Relaxed crystal structures

Ag3CuS2 (I41/a), relaxed in HSE06:
{"group": "I4_1/a", "origin": 2, "cell": {"a": 9.349, "c": 10.922}, "sites": [["Ag", "8c", 0, 0, 0], ["Ag", "16f", 0.1484, 0.0087, 0.5742], ["Cu", "8e", 0, 0.25, 0.4682], ["S", "16f", 0.0074, 0.4807, 0.7773]]}

Tb3GaS2 (Immm), relaxed in HSE06:
{"group": "Immm", "cell": {"a": 3.894, "b": 5.687, "c": 12.337}, "sites": [["Tb", "2a", 0, 0, 0], ["Tb", "4i", 0, 0, 0.3269], ["Ga", "2d", 0.5, 0, 0.5], ["S", "4j", 0.5, 0, 0.1664]]}

Cd3TeS2 (Fdd2), relaxed in HSE06:
{"group": "Fdd2", "cell": {"a": 8.642, "b": 25.931, "c": 12.174}, "sites": [["Cd", "16b", 0.0008, 0.2415, 0], ["Cd", "16b", 0.0169, 0.4183, 0.5162], ["Cd", "16b", 0.0181, 0.0782, 0.5097], ["Te", "16b", 0.001, 0.3301, 0.1327], ["S", "8a", 0, 0, 0.1349], ["S", "8a", 0, 0, 0.6351], ["S", "16b", 0.0014, 0.1646, 0.133]]}

Cd3TeS2 (Cmc21), relaxed in HSE06:
{"group": "Cmc2_1", "cell": {"a": 12.97, "b": 7.471, "c": 7.036}, "sites": [["Cd", "4a", 0, 0.3059, 0.982], ["Cd", "8b", 0.1792, 0.8448, 0.0212], ["Te", "4a", 0, 0.3266, 0.3833], ["S", "8b", 0.171, 0.8379, 0.3852]]}

Zn3SeS2 (Cc), relaxed in HSE06:
{"group": "Cc", "cell": {"a": 6.755, "b": 11.704, "c": 6.752, "beta": 109.43}, "sites": [["Zn", "4a", 0, 0.0829, 0], ["Zn", "4a", 0.015, 0.2438, 0.5008], ["Zn", "4a", 0.0182, 0.4103, 0.0129], ["Se", "4a", 0.3859, 0.0848, 0.1288], ["S", "4a", 0.3856, 0.2524, 0.6299], ["S", "4a", 0.3864, 0.417, 0.1296]]}

K3CuS2 (R-3c), relaxed in HSE06:
{"group": "R-3c", "cell": {"a": 8.64, "c": 17.214}, "sites": [["K", "18e", 0.278, 0, 0.25], ["Cu", "6b", 0, 0, 0], ["S", "12c", 0, 0, 0.1243]]}

Hg3SeS2 (Cc), relaxed in HSE06:
{"group": "Cc", "cell": {"a": 7.356, "b": 12.747, "c": 7.354, "beta": 109.45}, "sites": [["Hg", "4a", 0, 0.0826, 0], ["Hg", "4a", 0.0123, 0.2444, 0.5022], ["Hg", "4a", 0.014, 0.4102, 0.0127], ["Se", "4a", 0.3839, 0.0845, 0.1294], ["S", "4a", 0.3834, 0.2526, 0.6304], ["S", "4a", 0.3836, 0.417, 0.1295]]}

Tb3GaS2 (C2/m), relaxed in HSE06:
{"group": "C2/m", "cell": {"a": 6.897, "b": 11.975, "c": 7.026, "beta": 109.08}, "sites": [["Ga", "4g", 0, 0.1687, 0], ["S", "2b", 0, 0.5, 0], ["S", "2c", 0, 0, 0.5], ["S", "4h", 0, 0.6638, 0.5], ["Tb", "4i", 0.2521, 0, 0.2501], ["Tb", "8j", 0.2493, 0.335, 0.253]]}

Tb3GaS2 (I4/mmm), no spin, relaxed in HSE06:
{"group": "I4/mmm", "cell": {"a": 4.003, "c": 17.192}, "sites": [["Ga", "2a", 0, 0, 0], ["Tb", "2b", 0, 0, 0.5], ["Tb", "4e", 0, 0, 0.1651], ["S", "4e", 0, 0, 0.3275]]}
